Relaxed point defects in CsSnI3 (Pnma)

Each is one defect in a periodic cell, named by the atoms that it adds and removes. Nearby atoms may have rearranged, and its site needn't be the most stable one. Unless it was free, the lattice is the bulk crystal's, which may come from another functional.

One I vacancy (Cs12I35Sn12, charge +1), relaxed in r2SCAN:
59
Lattice="10.611 0 0 0 14.3205 0 0 0 17.9463" pbc="T T T"
I 1.761 1.197 0.006
I 8.774 3.608 0.001
I 8.791 8.361 0.032
I 8.777 13.108 0.005
Sn 6.931 1.194 1.115
Sn 6.935 5.987 1.112
Sn 6.937 10.717 1.116
I 4.978 3.537 2.15
I 4.968 8.351 2.087
I 4.979 13.174 2.155
Cs 0.8 3.639 2.944
Cs 0.8 13.069 2.947
Cs 0.946 8.349 3.032
I 8.451 1.197 3.724
I 8.427 6.028 3.72
I 8.431 10.677 3.724
I 3.134 5.868 5.232
I 3.131 10.83 5.219
Cs 6.344 3.621 5.92
Cs 6.151 8.35 5.898
Cs 6.345 13.085 5.918
I 10.317 3.586 6.897
I 10.355 8.351 6.879
I 10.317 13.11 6.904
Sn 1.686 5.981 7.841
Sn 1.69 10.71 7.835
Sn 1.582 1.186 8.113
I 3.565 8.354 8.93
I 3.55 13.182 8.945
I 7.107 1.195 8.982
I 3.544 3.527 8.953
I 7.037 5.936 9.01
I 7.027 10.763 9.016
Sn 8.877 3.684 10.039
Sn 8.876 13.02 10.039
Sn 8.967 8.354 10.12
I 0.461 1.186 10.832
I 0.286 6.009 11.035
I 0.289 10.706 11.028
Cs 4.408 5.955 12.044
Cs 4.408 10.755 12.045
Cs 4.483 1.192 12.056
I 7.542 3.571 12.699
I 7.504 8.352 12.709
I 7.548 13.137 12.704
I 2.183 3.559 14.217
I 2.189 8.354 14.192
I 2.185 13.159 14.218
Cs 9.728 5.978 14.916
Cs 9.731 10.732 14.916
Cs 9.721 1.196 14.976
I 5.599 1.195 15.893
I 5.601 5.961 15.87
I 5.601 10.755 15.874
Sn 3.628 3.584 16.841
Sn 3.635 8.354 16.812
Sn 3.628 13.126 16.845
I 1.768 5.976 17.902
I 1.765 10.729 17.899

One I vacancy (Cs12I35Sn12, charge -1), loosely relaxed in r2SCAN:
59
Lattice="10.611 0 0 0 14.3205 0 0 0 17.9463" pbc="T T T"
I 1.796 1.195 0.011
I 8.861 3.591 0.041
I 8.872 13.124 0.041
Sn 6.988 1.195 1.138
Sn 7.004 5.979 1.103
Sn 7.003 10.731 1.107
I 5.011 3.603 2.05
I 5.032 8.349 2.062
I 5.027 13.106 2.062
Cs 0.959 3.546 3.093
Cs 0.886 8.355 3.065
Cs 0.965 13.163 3.09
I 8.429 5.947 3.729
I 8.423 10.761 3.732
I 8.378 1.194 3.755
I 3.107 1.195 5.306
I 3.07 5.989 5.263
I 3.089 10.725 5.269
Cs 6.139 8.35 5.925
Cs 6.068 3.625 5.986
Cs 6.074 13.089 5.988
I 10.214 3.479 6.89
I 10.255 8.367 6.901
I 10.234 13.216 6.871
Sn 1.577 5.95 7.962
Sn 1.594 10.751 7.959
Sn 1.331 1.19 8.099
I 6.988 1.192 8.927
I 7.046 6.13 8.946
I 7.033 10.582 8.948
I 3.423 3.587 9.043
I 3.372 8.342 8.978
I 3.421 13.144 9.061
Sn 9.192 3.014 9.987
Sn 8.832 8.362 9.99
Sn 9.186 13.673 9.977
I 0.339 5.809 10.951
I 0.348 10.908 10.951
Cs 4.564 1.194 12.05
Cs 4.524 5.924 11.961
Cs 4.517 10.782 11.97
I 7.694 3.393 12.664
I 7.481 8.352 12.724
I 7.691 13.314 12.654
I 2.211 3.543 14.18
I 2.234 8.356 14.157
I 2.214 13.169 14.182
Cs 9.734 5.94 14.778
Cs 9.737 10.768 14.78
Cs 9.755 1.191 15.011
I 5.603 5.947 15.847
I 5.602 1.193 15.896
I 5.606 10.767 15.853
Sn 3.645 3.586 16.824
Sn 3.627 8.355 16.798
Sn 3.647 13.124 16.829
I 1.762 5.97 17.897
I 8.859 8.363 17.921
I 1.763 10.735 17.901

One Cs vacancy (Cs11I36Sn12, charge -1), relaxed in r2SCAN:
59
Lattice="10.611 0 0 0 14.3205 0 0 0 17.9463" pbc="T T T"
I 1.743 1.202 0.028
I 8.827 3.592 0.013
I 1.76 5.996 0.01
I 8.813 8.36 0.024
I 1.764 10.707 0.023
I 8.833 13.12 0.018
Sn 6.948 1.197 1.097
Sn 6.958 5.952 1.104
Sn 6.958 10.76 1.104
I 5.026 3.577 2.105
I 5.029 8.35 2.079
I 5.032 13.136 2.112
Cs 0.89 3.584 3.053
Cs 0.88 8.348 3.059
Cs 0.894 13.126 3.054
I 8.433 1.194 3.73
I 8.413 5.97 3.725
I 8.418 10.736 3.719
I 3.132 1.191 5.213
I 3.129 5.975 5.203
I 3.136 10.718 5.195
Cs 6.213 3.58 5.945
Cs 6.217 13.127 5.936
Cs 6.194 8.35 5.955
I 10.33 13.135 6.841
I 10.327 3.572 6.852
I 10.266 8.356 6.871
Sn 1.679 5.934 7.848
Sn 1.685 10.754 7.842
Sn 1.696 1.18 7.865
I 3.524 3.606 8.873
I 3.535 13.108 8.864
I 7.068 1.195 8.978
I 7.075 5.966 8.984
I 3.523 8.356 8.97
I 7.074 10.73 8.979
Sn 8.939 3.526 10.102
Sn 8.943 8.354 10.059
Sn 8.936 13.177 10.096
I 0.304 1.195 11.019
I 0.32 5.974 11.013
I 0.328 10.739 11.011
Cs 4.425 5.764 12.009
Cs 4.42 10.956 12.005
I 7.572 3.578 12.731
I 7.459 8.363 12.678
I 7.585 13.13 12.734
I 2.233 8.357 14.182
I 2.122 3.574 14.274
I 2.121 13.138 14.278
Cs 9.71 1.196 14.898
Cs 9.722 6.009 14.889
Cs 9.73 10.703 14.894
I 5.579 1.19 15.921
I 5.592 5.954 15.877
I 5.593 10.765 15.875
Sn 3.599 3.557 16.817
Sn 3.626 8.354 16.826
Sn 3.598 13.148 16.825

One Sn vacancy (Cs12I36Sn11, charge -2), relaxed in r2SCAN:
59
Lattice="10.611 0 0 0 14.3205 0 0 0 17.9463" pbc="T T T"
I 8.874 3.536 0.006
I 1.766 5.941 0.022
I 1.764 10.75 0.014
I 8.875 13.179 0.006
Sn 6.973 1.197 1.121
Sn 7.009 5.964 1.062
Sn 7.014 10.744 1.063
I 5.057 3.674 1.984
I 5.045 8.358 2.029
I 5.059 13.03 1.983
Cs 0.841 8.348 3.122
Cs 0.945 3.528 3.231
Cs 0.946 13.177 3.228
I 8.38 1.194 3.738
I 8.373 5.944 3.706
I 8.396 10.758 3.7
I 3.338 1.19 4.932
I 3.119 6.018 5.225
I 3.117 10.686 5.219
Cs 6.085 3.576 5.997
Cs 6.186 8.356 6
Cs 6.095 13.126 5.985
I 10.181 8.354 6.915
I 10.241 3.693 6.996
I 10.243 13.004 6.989
Sn 1.673 5.87 7.927
Sn 1.68 10.837 7.924
I 7.073 1.189 8.941
I 3.557 3.757 8.988
I 7.117 6.067 9.043
I 3.534 8.354 9.044
I 7.117 10.64 9.048
I 3.571 12.948 8.979
Sn 9.024 3.531 10.005
Sn 8.997 8.352 10.005
Sn 9.021 13.173 10.003
I 0.28 1.197 11.029
I 0.348 5.861 11.079
I 0.353 10.842 11.075
Cs 4.317 1.192 11.783
Cs 4.458 6.003 11.998
Cs 4.453 10.708 11.997
I 7.444 3.56 12.704
I 7.55 8.356 12.739
I 7.447 13.151 12.702
I 2.178 3.568 14.2
I 2.144 8.349 14.236
I 2.181 13.14 14.2
Cs 9.673 1.196 14.819
Cs 9.689 5.925 14.855
Cs 9.688 10.781 14.856
I 5.573 1.194 15.849
I 5.563 5.989 15.856
I 5.562 10.72 15.856
Sn 3.623 3.565 16.822
Sn 3.62 13.14 16.823
Sn 3.597 8.349 16.857
I 1.776 1.195 17.941
I 8.926 8.347 17.89

One Sn vacancy (Cs12I36Sn11, charge -1, atomic moments summing to 0.7 μB), relaxed in r2SCAN:
59
Lattice="10.611 0 0 0 14.3205 0 0 0 17.9463" pbc="T T T"
I 8.858 3.513 0.038
I 1.775 5.928 0.003
I 8.858 13.197 0.037
Sn 6.968 1.191 1.147
Sn 7.008 5.963 1.078
Sn 7.009 10.74 1.078
I 5.037 3.688 1.996
I 5.029 13.004 1.999
I 5.029 8.362 2.053
Cs 0.835 8.348 3.05
Cs 0.951 3.525 3.2
Cs 0.955 13.183 3.176
I 8.391 5.956 3.722
I 8.404 10.759 3.717
I 8.393 1.195 3.778
I 3.31 1.189 4.978
I 3.079 6.054 5.258
I 3.045 10.655 5.286
Cs 6.077 3.583 5.948
Cs 6.076 13.109 5.93
Cs 6.182 8.356 5.953
I 10.208 8.379 6.897
I 10.308 3.815 6.993
I 10.337 12.905 6.993
Sn 1.661 5.926 7.92
Sn 1.653 10.788 7.935
I 7.039 1.143 8.904
I 3.512 12.854 8.947
I 3.55 3.857 8.967
I 7.112 6.128 9.048
I 3.542 8.408 9.029
I 7.108 10.606 9.046
Sn 8.993 3.52 10.032
Sn 8.984 8.352 10.02
Sn 9 13.171 10.029
I 0.258 1.202 11.005
I 0.336 5.823 11.036
I 0.38 10.858 11.029
Cs 4.3 1.194 11.79
Cs 4.467 6.018 12.045
Cs 4.472 10.697 12.049
I 7.451 3.543 12.685
I 7.598 8.351 12.722
I 7.465 13.139 12.68
I 2.184 3.569 14.188
I 2.142 8.351 14.231
I 2.187 13.135 14.184
Cs 9.688 1.189 14.849
Cs 9.706 5.913 14.888
Cs 9.704 10.785 14.899
I 5.599 1.186 15.844
I 5.587 5.997 15.865
I 5.582 10.718 15.864
Sn 3.637 3.559 16.817
Sn 3.632 13.14 16.817
Sn 3.6 8.347 16.854
I 1.795 1.195 17.93
I 8.918 8.347 17.896
I 1.765 10.757 17.944

One interstitial I atom (Cs12I37Sn12, charge -1), relaxed in r2SCAN:
61
Lattice="10.611 0 0 0 14.3205 0 0 0 17.9463" pbc="T T T"
I 8.719 8.527 0
I 8.722 12.959 0.014
I 1.728 0.99 0.055
I 1.723 6.19 0.081
Sn 7.299 5.857 1.05
Sn 7.291 1.287 1.058
Sn 6.647 10.729 1.242
I 3.471 10.716 1.777
I 5.217 3.581 2.026
I 5.336 7.717 2.223
I 5.32 13.745 2.229
Cs 1.094 3.577 2.937
Cs 0.784 8.414 3.111
Cs 0.807 13.064 3.083
I 8.69 1.297 3.774
I 8.689 5.844 3.776
I 8.266 10.738 3.804
I 3.102 1.179 5.299
I 3.102 5.983 5.298
I 3.135 10.741 5.539
Cs 6.257 3.576 5.824
Cs 6.236 8.275 5.941
Cs 6.237 13.2 5.945
I 10.333 3.58 6.931
I 10.333 8.394 6.962
I 10.336 13.086 6.956
Sn 1.651 1.202 7.9
Sn 1.652 5.962 7.901
Sn 1.687 10.744 8.058
I 3.537 3.583 8.93
I 7.076 1.23 8.953
I 7.073 5.924 8.953
I 7.039 10.738 8.983
I 3.534 8.306 9.067
I 3.535 13.179 9.068
Sn 8.945 3.581 10.106
Sn 8.885 8.336 10.064
Sn 8.887 13.139 10.062
I 0.254 1.178 11.069
I 0.253 5.985 11.072
I 0.137 10.743 11.202
Cs 4.41 1.355 12.02
Cs 4.397 5.821 12.033
Cs 4.31 10.738 12.072
I 7.319 8.207 12.619
I 7.318 13.269 12.616
I 7.543 3.581 12.741
I 2.335 8.158 14.141
I 2.367 13.345 14.133
I 2.17 3.582 14.285
Cs 9.134 10.736 14.649
Cs 9.776 1.077 14.92
Cs 9.769 6.072 14.933
I 5.542 10.743 15.829
I 5.564 1.322 16.017
I 5.565 5.862 16.011
Sn 3.68 3.598 16.906
Sn 3.426 8.557 16.942
I 1.262 10.774 16.943
Sn 3.455 12.976 16.926
I 9.311 3.562 17.716

One interstitial Cs atom (Cs13I36Sn12, charge +1), loosely relaxed in r2SCAN:
61
Lattice="10.611 0 0 0 14.3205 0 0 0 17.9463" pbc="T T T"
Sn 7.166 1.241 0.933
Sn 7.171 10.697 0.937
Sn 7.118 5.969 1
I 5.152 3.583 1.971
I 5.154 8.36 1.967
I 5.225 13.121 2.043
Cs 1.141 8.215 2.845
Cs 1.158 3.709 2.855
Cs 1.177 13.127 2.959
I 8.828 1.484 3.467
I 8.829 10.471 3.474
I 8.573 5.965 3.626
I 3.067 1.398 5.301
I 3.242 5.969 5.289
I 3.052 10.501 5.266
Cs 7.269 13.142 5.257
Cs 6.287 8.384 5.744
Cs 6.285 3.554 5.753
I 10.309 3.734 6.848
I 10.514 13.117 6.779
I 10.308 8.215 6.85
Cs 4.376 13.089 7.422
Sn 1.767 5.952 7.86
Sn 1.429 1.465 7.987
Sn 1.439 10.442 7.967
I 7.146 0.93 8.793
I 6.661 5.981 8.76
I 7.138 10.983 8.803
I 3.527 3.508 9.004
I 3.532 8.406 8.998
Sn 8.627 3.722 10.004
Sn 8.635 8.219 10.011
Sn 9.108 13.125 10.004
I 2.326 13.162 10.21
I 0.026 5.959 10.912
I 0.061 1.688 11.006
I 0.08 10.264 10.999
Cs 4.298 5.968 12
Cs 4.488 1.204 12.141
Cs 4.474 10.743 12.122
I 7.618 13.125 12.565
I 7.368 3.677 12.671
I 7.358 8.277 12.672
I 2.221 3.571 14.168
I 2.225 8.374 14.16
I 2.24 13.128 14.271
Cs 9.772 1.215 14.838
Cs 9.757 5.972 14.776
Cs 9.774 10.723 14.838
I 5.732 1.168 15.807
I 5.691 5.97 15.794
I 5.736 10.762 15.801
Sn 3.747 8.355 16.748
Sn 3.747 3.585 16.751
Sn 3.712 13.124 16.837
I 8.965 3.614 17.786
I 1.88 5.964 17.759
I 8.966 8.323 17.786
I 1.896 1.206 17.88
I 1.891 10.73 17.876
I 9.005 13.139 17.881

One interstitial Sn atom (Cs12I36Sn13, charge +4), relaxed in r2SCAN:
61
Lattice="10.611 0 0 0 14.3205 0 0 0 17.9463" pbc="T T T"
I 8.8 8.457 0.038
I 9.015 13.038 0.031
I 1.823 10.7 0.454
Sn 7.361 10.823 1.044
Sn 7.113 1.328 1.064
Sn 6.951 5.77 1.104
I 5.076 3.466 1.982
Sn 4.324 10.563 2.011
I 4.846 13.593 2.077
I 4.557 7.46 2.381
Cs 0.932 3.613 2.98
Cs 0.678 8.159 3.089
Cs 0.841 13.351 3.113
I 8.437 1.322 3.734
I 8.382 5.821 3.698
I 8.547 10.76 3.827
I 3.228 10.707 4.763
I 3.143 1.29 5.287
I 2.995 6.04 5.458
Cs 6.256 13.179 5.833
Cs 6.174 3.645 5.896
Cs 6.254 8.291 5.872
I 10.39 13.292 6.935
I 10.5 3.824 7
I 10.411 8.023 6.988
Sn 1.74 1.225 7.864
Sn 1.687 6.011 7.993
Sn 1.606 10.982 7.973
I 3.534 3.907 8.922
I 3.462 8.201 8.872
I 6.987 10.584 8.926
I 3.599 13.058 8.857
I 6.918 1.329 8.984
I 7.088 6.024 9.033
Sn 8.771 8.39 10.018
Sn 8.805 3.49 10.105
Sn 8.809 13.254 10.078
I 0.568 5.949 10.699
I 0.416 10.95 10.729
I 0.185 1.104 11.009
Cs 4.359 1.181 12.044
Cs 4.499 6.024 12.1
Cs 4.48 10.699 12.162
I 7.478 3.575 12.711
I 7.547 8.385 12.707
I 7.486 13.104 12.686
I 2.122 3.584 14.058
I 2.179 13.091 14.161
I 2.194 8.344 14.252
Cs 9.697 1.164 14.819
Cs 9.7 5.986 14.848
Cs 9.725 10.743 14.859
I 5.57 1.106 15.808
I 5.602 5.995 15.812
I 5.62 10.825 16.092
Sn 3.492 3.509 16.671
Sn 3.646 13.275 16.726
Sn 3.659 8.058 16.781
I 1.674 5.883 17.741
I 1.665 1.3 17.785
I 8.892 3.612 17.869

One interstitial Sn atom (Cs12I36Sn13, charge +2), relaxed in r2SCAN:
61
Lattice="10.611 0 0 0 14.3205 0 0 0 17.9463" pbc="T T T"
Sn 7.122 10.741 0.548
I 2.232 10.74 0.558
Sn 7.155 1.352 1.132
Sn 7.159 5.791 1.132
I 5.224 3.572 2.04
I 4.909 7.686 2.186
I 4.861 13.795 2.186
Sn 4.73 10.743 2.525
Cs 1.015 3.578 3.1
Cs 0.742 8.309 3.208
Cs 0.745 13.174 3.211
I 7.946 10.754 3.679
I 8.471 1.289 3.764
I 8.482 5.856 3.761
I 3.203 10.741 5.156
I 3.1 1.219 5.322
I 3.103 5.952 5.312
Cs 6.183 3.579 6.03
Cs 6.236 8.252 6.087
Cs 6.224 13.232 6.094
I 10.297 3.585 6.92
I 10.278 8.366 6.933
I 10.271 13.119 6.937
Sn 1.63 1.235 7.918
Sn 1.637 5.934 7.91
Sn 1.597 10.747 8.056
I 3.517 3.583 8.98
I 3.499 8.386 8.979
I 7.107 10.742 9.023
I 3.492 13.108 8.989
I 7.064 1.2 9.071
I 7.062 5.955 9.061
Sn 8.976 3.586 10.145
Sn 8.906 8.288 10.067
Sn 8.904 13.194 10.073
I 0.423 10.735 10.92
I 0.3 1.213 11.099
I 0.309 5.967 11.092
Cs 4.402 1.192 11.996
Cs 4.403 5.977 11.988
Cs 4.466 10.741 11.969
I 7.484 3.585 12.74
I 7.491 8.331 12.711
I 7.488 13.146 12.717
I 2.172 3.586 14.207
I 2.251 8.386 14.288
I 2.247 13.102 14.285
Cs 9.762 10.738 14.687
Cs 9.72 1.176 14.809
Cs 9.724 5.983 14.815
I 5.768 10.741 15.745
I 5.566 1.341 15.872
I 5.571 5.827 15.865
Sn 3.532 3.593 16.796
Sn 3.734 8.13 16.824
Sn 3.716 13.365 16.829
I 1.692 1.087 17.872
I 9.082 3.567 17.935
I 1.694 6.089 17.877
I 8.916 8.55 17.905
I 8.935 12.923 17.899

One interstitial Sn atom (Cs12I36Sn13, charge +1, atomic moments summing to 0.6 μB), relaxed in r2SCAN:
61
Lattice="10.611 0 0 0 14.3205 0 0 0 17.9463" pbc="T T T"
I 2.234 10.738 0.478
Sn 7.284 10.719 0.499
Sn 7.114 1.393 1.132
Sn 7.128 5.747 1.121
I 5.05 3.575 2.112
I 4.91 7.679 2.188
I 4.841 13.821 2.188
Sn 4.861 10.754 2.348
Cs 0.995 3.58 3.088
Cs 0.773 8.307 3.177
Cs 0.767 13.181 3.176
I 8.021 10.747 3.587
I 8.465 1.285 3.778
I 8.476 5.859 3.77
I 3.081 1.22 5.35
I 3.084 5.95 5.341
I 3.093 10.744 5.325
Cs 6.172 3.582 6
Cs 6.196 8.276 6.052
Cs 6.188 13.21 6.059
I 10.295 3.583 6.94
I 10.272 8.356 6.93
I 10.27 13.129 6.93
Sn 1.622 1.222 7.924
Sn 1.624 5.947 7.92
Sn 1.609 10.746 7.962
I 3.52 3.587 8.98
I 3.494 8.373 8.98
I 7.095 10.739 9.035
I 3.491 13.122 8.987
I 7.066 1.198 9.055
I 7.071 5.96 9.053
Sn 8.937 3.582 10.129
Sn 8.935 8.341 10.119
Sn 8.933 13.144 10.12
I 0.294 1.207 11.088
I 0.291 5.962 11.087
I 0.318 10.74 11.078
Cs 4.4 1.193 12.005
Cs 4.399 5.979 11.998
Cs 4.413 10.745 11.976
I 7.457 3.588 12.718
I 7.471 8.337 12.712
I 7.468 13.147 12.715
I 2.209 3.589 14.195
I 2.234 8.384 14.306
I 2.236 13.109 14.299
Cs 9.746 1.209 14.808
Cs 9.75 5.947 14.812
Cs 9.704 10.739 14.836
I 5.637 1.301 15.843
I 5.634 5.876 15.831
I 5.685 10.742 15.764
Sn 3.604 3.593 16.812
Sn 3.777 8.153 16.821
Sn 3.766 13.35 16.829
I 1.77 1.146 17.852
I 9.093 3.556 17.923
I 1.789 6.022 17.863
I 8.922 8.154 17.917
I 8.889 13.285 17.92

I in place of one Cs atom (Cs11I37Sn12, charge +2), loosely relaxed in r2SCAN:
60
Lattice="10.611 0 0 0 14.3205 0 0 0 17.9463" pbc="T T T"
I 8.939 3.387 0.002
I 8.812 13.132 0.08
Sn 7.046 1.252 1.104
Sn 7.056 10.694 1.1
Sn 7.069 5.986 1.218
I 4.786 13.125 1.787
I 5.086 8.193 2.05
I 5.121 3.759 2.062
Cs 0.909 8.426 2.991
Cs 0.932 3.527 3.076
Cs 0.778 13.144 3.164
I 8.349 1.188 3.769
I 8.52 6.017 3.806
I 8.339 10.761 3.765
I 3.018 6.024 5.19
I 3.103 10.751 5.239
I 3.139 1.162 5.269
Cs 6.129 3.637 5.916
Cs 6.117 8.349 5.978
Cs 6.204 13.132 6.04
I 10.29 3.404 6.839
I 10.336 8.837 6.881
I 10.386 13.077 6.935
Sn 1.607 5.94 7.827
Sn 1.671 10.719 7.806
Sn 1.599 1.342 7.863
I 7.215 1.218 8.835
I 3.417 3.795 8.82
I 7 5.986 8.937
I 3.378 8.34 8.873
I 6.99 10.781 9.05
I 3.181 12.828 9.28
Sn 8.845 8.321 10.142
Sn 8.907 13.153 10.134
Sn 8.84 3.525 10.184
I 0.289 10.613 10.907
I 0.237 1.294 11.012
I 0.276 6.009 11.045
I 4.19 0.357 11.185
Cs 4.421 5.785 11.981
Cs 4.569 10.825 12.142
I 7.418 3.414 12.766
I 7.472 8.305 12.773
I 7.688 13.082 12.793
I 2.221 3.502 14.229
I 2.289 8.294 14.183
I 2.392 13.17 14.464
Cs 9.727 5.9 14.825
Cs 9.872 10.732 14.803
Cs 9.788 1.151 14.868
I 5.494 0.91 15.946
I 5.568 5.948 15.886
I 5.503 11.009 16.003
Sn 3.613 3.624 16.761
Sn 3.64 8.196 16.79
Sn 3.69 13.145 16.975
I 1.884 0.966 17.927
I 1.754 5.949 17.863
I 8.94 8.559 17.897
I 1.888 10.992 17.907

I in place of one Cs atom (Cs11I37Sn12, charge +4), relaxed in r2SCAN:
60
Lattice="10.611 0 0 0 14.3205 0 0 0 17.9463" pbc="T T T"
I 8.929 3.382 0.013
I 8.79 13.133 0.089
Sn 7.032 1.257 1.112
Sn 7.057 10.686 1.12
Sn 7.073 5.965 1.163
I 4.746 13.123 1.766
I 5.08 3.777 2.013
I 5.078 8.184 2.009
Cs 0.905 3.52 3.019
Cs 0.88 8.399 2.951
Cs 0.724 13.155 3.109
I 8.369 1.202 3.784
I 8.518 5.984 3.772
I 8.358 10.783 3.8
I 3.03 6.007 5.136
I 3.115 10.752 5.148
I 3.032 1.128 5.328
Cs 6.132 3.602 5.817
Cs 6.175 8.302 5.817
Cs 6.181 13.212 5.902
I 10.323 3.534 6.816
I 10.39 8.818 6.898
I 10.176 13.101 7.347
Sn 1.645 5.939 7.711
Sn 1.865 10.556 7.738
Sn 1.62 1.478 7.892
I 3.463 3.835 8.793
I 3.577 8.376 8.834
I 7.454 1.102 9.004
I 7.161 5.666 9.064
I 7.05 11.185 9.084
I 3.157 12.807 9.234
Sn 8.939 13.144 10.089
Sn 8.79 8.252 10.177
Sn 9.063 3.67 10.289
I 0.039 10.785 10.893
I 4.153 0.429 11.052
I 0.284 0.618 11.132
I 0.262 6.275 11.069
Cs 4.427 5.721 12.064
Cs 4.485 10.851 12.201
I 7.634 13.098 12.618
I 7.58 3.499 12.771
I 7.419 8.317 12.759
I 2.137 3.471 14.19
I 2.241 8.325 14.176
I 2.31 13.174 14.471
Cs 9.737 5.959 14.928
Cs 9.809 10.76 14.879
Cs 9.737 1.108 14.965
I 5.552 5.962 15.866
I 5.48 0.83 15.962
I 5.47 11.041 16.015
Sn 3.589 3.641 16.728
Sn 3.615 8.177 16.791
Sn 3.641 13.132 16.973
I 1.882 0.955 17.918
I 1.761 5.913 17.861
I 8.96 8.578 17.93
I 1.854 11.009 17.897

I in place of one Cs atom (Cs11I37Sn12, charge -2), loosely relaxed in r2SCAN:
60
Lattice="10.611 0 0 0 14.3205 0 0 0 17.9463" pbc="T T T"
I 8.852 3.578 0.017
I 1.734 10.682 0.044
I 8.847 13.095 0.018
I 1.711 1.168 0.131
I 1.731 5.997 0.065
Sn 6.967 1.173 1.092
Sn 6.943 5.923 1.059
Sn 6.938 10.757 1.054
I 5.011 8.344 2.028
I 5.047 3.545 2.111
I 5.042 13.124 2.106
Cs 0.792 8.348 3.009
Cs 0.988 3.481 3.254
Cs 0.991 13.189 3.255
I 8.46 1.178 3.709
I 8.422 5.966 3.659
I 8.418 10.721 3.655
I 3.067 6.064 5.089
I 3.068 10.61 5.095
I 3.34 1.172 5.478
Cs 6.308 3.62 5.865
Cs 6.116 8.342 5.927
Cs 6.305 13.059 5.856
I 10.064 8.34 6.762
I 10.361 3.573 7.005
I 10.376 13.099 6.994
Sn 1.571 6.004 7.749
Sn 1.579 10.683 7.76
I 7.14 1.165 8.727
I 3.723 4.045 8.666
I 3.739 12.625 8.681
Sn 2.531 1.172 8.875
I 7.115 6.124 9.005
I 3.457 8.334 8.99
I 7.117 10.568 9.006
Sn 8.888 3.529 10.017
Sn 8.979 8.345 10.027
Sn 8.891 13.16 10.018
I 0.351 5.769 10.969
I 0.365 10.902 10.981
I 0.088 1.186 11.096
I 4.023 1.182 11.349
Cs 4.36 5.561 12.038
Cs 4.37 11.07 12.031
I 7.584 3.573 12.741
I 7.473 8.332 12.651
I 7.573 13.108 12.735
I 2.209 8.332 14.163
I 1.989 3.504 14.384
I 2.009 13.175 14.372
Cs 9.694 5.978 14.846
Cs 9.697 10.703 14.832
Cs 9.563 1.173 14.947
I 5.495 1.185 15.931
I 5.514 5.899 15.866
I 5.521 10.766 15.861
Sn 3.587 8.329 16.823
Sn 3.529 3.525 16.875
Sn 3.531 13.143 16.869
I 8.78 8.345 17.89

I in place of one Cs atom (Cs11I37Sn12, charge +3, atomic moments summing to 0.7 μB), relaxed in r2SCAN:
60
Lattice="10.611 0 0 0 14.3205 0 0 0 17.9463" pbc="T T T"
I 8.98 3.375 0.003
I 8.813 13.132 0.085
Sn 7.082 1.267 1.117
Sn 7.088 10.689 1.099
Sn 7.068 5.985 1.233
I 4.757 13.13 1.768
I 5.13 3.771 2.066
I 5.098 8.185 2.053
Cs 0.891 8.421 2.994
Cs 0.91 3.538 3.066
Cs 0.754 13.135 3.144
I 8.368 1.195 3.782
I 8.521 6.019 3.821
I 8.316 10.757 3.776
I 3.116 1.161 5.242
I 3.013 6.021 5.175
I 3.155 10.757 5.19
Cs 6.113 3.629 5.847
Cs 6.149 8.31 5.963
Cs 6.224 13.17 6.05
I 10.281 3.439 6.917
I 10.327 8.831 6.886
I 10.397 13.075 6.924
Sn 1.706 10.711 7.708
Sn 1.622 1.348 7.828
Sn 1.639 5.947 7.79
I 3.442 3.805 8.793
I 7.252 1.34 8.891
I 3.429 8.325 8.889
I 7.121 5.775 8.967
I 7.008 10.816 9.106
I 3.155 12.833 9.289
Sn 8.872 3.544 10.165
Sn 8.841 8.404 10.176
Sn 8.934 13.071 10.162
I 0.241 1.448 10.995
I 0.172 5.862 11.028
I 0.248 10.603 10.985
I 4.158 0.408 11.163
Cs 4.379 5.798 11.982
Cs 4.537 10.825 12.191
I 7.47 3.48 12.668
I 7.461 8.333 12.779
I 7.687 13.096 12.773
I 2.214 3.51 14.229
I 2.239 8.268 14.191
I 2.336 13.149 14.459
Cs 9.847 10.724 14.839
Cs 9.795 1.152 14.877
Cs 9.731 5.912 14.886
I 5.579 5.918 15.867
I 5.464 0.869 15.964
I 5.476 11.037 15.997
Sn 3.61 3.615 16.76
Sn 3.641 8.162 16.785
Sn 3.644 13.119 16.972
I 1.847 0.936 17.906
I 1.762 5.957 17.869
I 8.978 8.573 17.917
I 1.852 10.975 17.897

I in place of one Cs atom (Cs11I37Sn12, charge +1, atomic moments summing to 0.7 μB), relaxed in r2SCAN:
60
Lattice="10.611 0 0 0 14.3205 0 0 0 17.9463" pbc="T T T"
I 1.853 1.064 0.05
I 8.863 3.458 0.022
I 1.877 10.834 0.031
I 8.819 13.132 0.061
Sn 6.978 1.21 1.115
Sn 6.995 10.748 1.12
Sn 7.043 5.983 1.167
I 5.087 3.706 2.076
I 5.066 8.256 2.08
I 4.913 13.114 2.051
Cs 0.919 3.534 3.025
Cs 0.893 8.396 2.959
Cs 0.828 13.143 3.103
I 8.395 10.747 3.749
I 8.384 1.194 3.756
I 8.507 6.014 3.797
I 3.019 6.018 5.159
I 3.101 10.737 5.221
I 3.142 1.162 5.283
Cs 6.147 3.624 5.897
Cs 6.131 8.358 5.941
Cs 6.233 13.116 5.949
I 10.307 3.403 6.799
I 10.317 8.826 6.852
I 10.388 13.078 6.913
Sn 1.599 5.95 7.789
Sn 1.662 10.707 7.791
Sn 1.603 1.355 7.867
I 7.228 1.191 8.783
I 3.418 3.831 8.805
I 6.996 5.994 8.919
I 3.374 8.328 8.862
I 6.969 10.784 9.035
I 3.189 12.852 9.273
Sn 8.864 3.531 10.138
Sn 8.84 8.325 10.108
Sn 8.913 13.156 10.116
I 0.282 10.605 10.908
I 0.204 1.284 11.021
I 0.252 6.005 11.008
I 4.203 0.417 11.184
Cs 4.424 5.768 12.021
Cs 4.578 10.875 12.207
I 7.469 3.46 12.734
I 7.478 8.308 12.74
I 7.714 13.09 12.802
I 2.201 3.489 14.242
I 2.29 8.311 14.193
I 2.266 13.138 14.435
Cs 9.771 1.168 14.918
Cs 9.751 5.919 14.852
Cs 9.854 10.704 14.876
I 5.58 1.07 15.938
I 5.606 5.935 15.919
I 5.583 10.83 15.987
Sn 3.627 3.557 16.794
Sn 3.651 8.26 16.83
Sn 3.684 13.138 16.949
I 1.747 5.957 17.899
I 8.865 8.495 17.935
